Relaxed structures: Fm-3m KCl(100) on Pa-3 MgTe2(100)

5 cells of KCl(100) on 2 of MgTe2(100), with [031] along [011]; the film is strained by +0.9% and +0.9% in the plane and +0.0% along its normal. The learned potential PET-MAD placed the film on the substrate, for up to three pairs of terminations. DFT then relaxed up to 6 Å on each side of the interface, with the rest of the substrate held and the rest of the film rigid, and the same atoms of each slab alone.

The interface (30 Cl, 30 K, 28 Mg and 56 Te atoms), relaxed in r2SCAN+rVV10:
144
Lattice="7.0431 7.0431 0 -7.0431 7.0431 0 0 0 56" pbc="T T F"
Te -0.823 2.591 7.17
Te -2.69 6.107 7.173
Te 4.353 6.107 7.173
Te -0.823 9.634 7.17
Mg -3.384 3.488 8.246
Mg -0.136 7.017 8.25
Mg 6.907 7.017 8.25
Mg -3.384 10.531 8.246
Te 0.804 4.244 8.699
Te -4.318 7.76 8.7
Te 2.725 7.76 8.7
Te 0.804 11.287 8.699
Te -0.826 0.832 10.838
Te -2.698 4.352 10.834
Te 4.345 4.352 10.834
Te -0.826 7.875 10.838
Mg 0.043 3.551 11.519
Mg -3.567 7.072 11.52
Mg 3.476 7.072 11.52
Mg 0.043 10.594 11.519
Te 2.724 2.724 12.359
Te -6.246 6.246 12.359
Te 0.797 6.246 12.359
Te 2.724 9.767 12.359
Te -0.798 2.724 14.285
Te -2.724 6.246 14.285
Te 4.319 6.246 14.285
Te -0.797 9.767 14.285
Mg 0 0 15.083
Mg -3.521 3.522 15.083
Mg 3.522 3.522 15.083
Mg 0 7.043 15.083
Te 0.797 4.319 15.88
Te -4.319 7.841 15.88
Te 2.724 7.841 15.88
Te 0.797 11.362 15.88
Te -0.797 0.798 17.807
Te -2.724 4.319 17.807
Te 4.319 4.319 17.807
Te -0.797 7.841 17.807
Mg 0 3.522 18.604
Mg -3.521 7.043 18.604
Mg 3.521 7.043 18.604
Mg 0 10.565 18.604
Te 2.724 2.724 19.402
Te -6.246 6.246 19.402
Te 0.797 6.246 19.402
Te 2.724 9.767 19.402
Te -0.798 2.724 21.328
Te -2.724 6.246 21.328
Te 4.319 6.246 21.328
Te -0.797 9.767 21.328
Mg 0 0 22.126
Mg -3.521 3.522 22.126
Mg 3.522 3.522 22.126
Mg 0 7.043 22.126
Te 0.797 4.319 22.924
Te -4.319 7.841 22.924
Te 2.724 7.841 22.924
Te 0.797 11.362 22.924
Te -0.797 0.798 24.85
Te -2.724 4.319 24.85
Te 4.319 4.319 24.85
Te -0.797 7.841 24.85
Mg -0.046 3.493 25.708
Mg -3.476 7.024 25.687
Mg 3.565 7.015 25.71
Mg -0.043 10.546 25.689
Te -6.215 6.227 26.388
Te 0.816 6.221 26.394
Te -4.34 9.742 26.385
Te 2.696 9.748 26.391
Te -2.725 6.304 28.511
Te 4.34 6.347 28.549
Te -0.793 9.873 28.504
Te -0.818 2.777 28.554
Mg 3.404 3.58 28.987
Mg -6.859 7.075 29.015
Mg 0.122 7.121 28.981
Mg 3.341 10.618 28.999
Te 0.845 4.483 29.963
Te -4.285 8.012 30.037
Te 2.668 7.978 30.054
Te 0.781 11.496 30.13
Cl 0.314 8.623 33.134
K -2.516 7.276 33.234
Cl -3.854 10.158 33.19
K 0.361 1.719 33.267
Cl -1.168 4.469 33.292
Cl -5.291 5.85 33.259
K 1.769 5.886 33.275
Cl 4.684 7.255 33.295
K 3.146 10.028 33.295
K -1.037 11.485 33.281
Cl 0.368 1.661 36.347
Cl 1.759 5.873 36.345
Cl -2.48 7.293 36.339
K 0.337 8.671 36.328
K -3.869 10.109 36.343
K -1.077 4.467 36.362
K -5.285 5.87 36.36
K 4.598 7.273 36.367
Cl 3.146 10.077 36.357
Cl -1.047 11.487 36.358
K 0.351 1.643 39.462
Cl -1.058 4.461 39.462
Cl -5.284 5.869 39.462
K 1.759 5.869 39.462
K -2.467 7.278 39.462
Cl 4.576 7.278 39.462
Cl 0.351 8.687 39.462
Cl -3.875 10.095 39.462
K 3.168 10.095 39.462
K -1.058 11.504 39.462
Cl 0.351 1.643 42.584
K -1.058 4.461 42.584
K -5.284 5.869 42.584
Cl 1.759 5.869 42.584
Cl -2.467 7.278 42.584
K 4.576 7.278 42.584
K 0.351 8.687 42.584
K -3.875 10.095 42.584
Cl 3.168 10.095 42.584
Cl -1.058 11.504 42.584
K 0.362 1.652 45.707
Cl -1.063 4.46 45.706
Cl -5.289 5.869 45.706
K 1.77 5.878 45.707
K -2.455 7.287 45.707
Cl 4.571 7.278 45.706
Cl 0.345 8.686 45.706
Cl -3.88 10.095 45.706
K 3.179 10.104 45.707
K -1.047 11.513 45.707
Cl 0.351 1.643 48.822
K -1.057 4.462 48.804
K -5.283 5.871 48.804
Cl 1.759 5.869 48.822
Cl -2.467 7.278 48.822
K 4.577 7.279 48.804
K 0.351 8.688 48.804
K -3.874 10.097 48.804
Cl 3.168 10.095 48.822
Cl -1.058 11.503 48.822

The strained slab of Fm-3m KCl(100) alone (30 Cl and 30 K atoms), relaxed in r2SCAN+rVV10:
60
Lattice="7.0431 7.0431 0 -7.0431 7.0431 0 0 0 28.8" pbc="T T F"
K 0.352 1.653 6.644
Cl -1.058 4.475 6.607
Cl -5.281 5.878 6.603
K 1.766 5.877 6.64
K -2.464 7.295 6.634
Cl 4.582 7.289 6.608
Cl 0.357 8.701 6.61
Cl -3.875 10.109 6.617
K 3.178 10.106 6.627
K -1.056 11.513 6.635
Cl 0.345 1.645 9.726
K -1.064 4.458 9.719
K -5.281 5.873 9.711
Cl 1.754 5.873 9.725
Cl -2.469 7.283 9.72
K 4.57 7.28 9.716
K 0.347 8.692 9.718
K -3.874 10.102 9.72
Cl 3.162 10.098 9.719
Cl -1.058 11.511 9.725
K 0.353 1.645 12.837
Cl -1.056 4.463 12.837
Cl -5.281 5.871 12.837
K 1.762 5.871 12.837
K -2.464 7.28 12.837
Cl 4.579 7.28 12.837
Cl 0.353 8.688 12.837
Cl -3.873 10.097 12.837
K 3.17 10.097 12.837
K -1.056 11.506 12.837
Cl 0.353 1.645 15.959
K -1.056 4.463 15.959
K -5.281 5.871 15.959
Cl 1.762 5.871 15.959
Cl -2.464 7.28 15.959
K 4.579 7.28 15.959
K 0.353 8.688 15.959
K -3.873 10.097 15.959
Cl 3.17 10.097 15.959
Cl -1.056 11.506 15.959
K 0.364 1.654 19.082
Cl -1.061 4.462 19.081
Cl -5.286 5.871 19.081
K 1.773 5.88 19.082
K -2.453 7.289 19.082
Cl 4.574 7.279 19.081
Cl 0.348 8.688 19.081
Cl -3.878 10.097 19.081
K 3.182 10.106 19.082
K -1.044 11.514 19.082
Cl 0.353 1.645 22.197
K -1.055 4.464 22.179
K -5.281 5.873 22.179
Cl 1.762 5.871 22.197
Cl -2.464 7.279 22.197
K 4.58 7.281 22.179
K 0.354 8.69 22.179
K -3.872 10.099 22.179
Cl 3.17 10.097 22.197
Cl -1.055 11.505 22.197
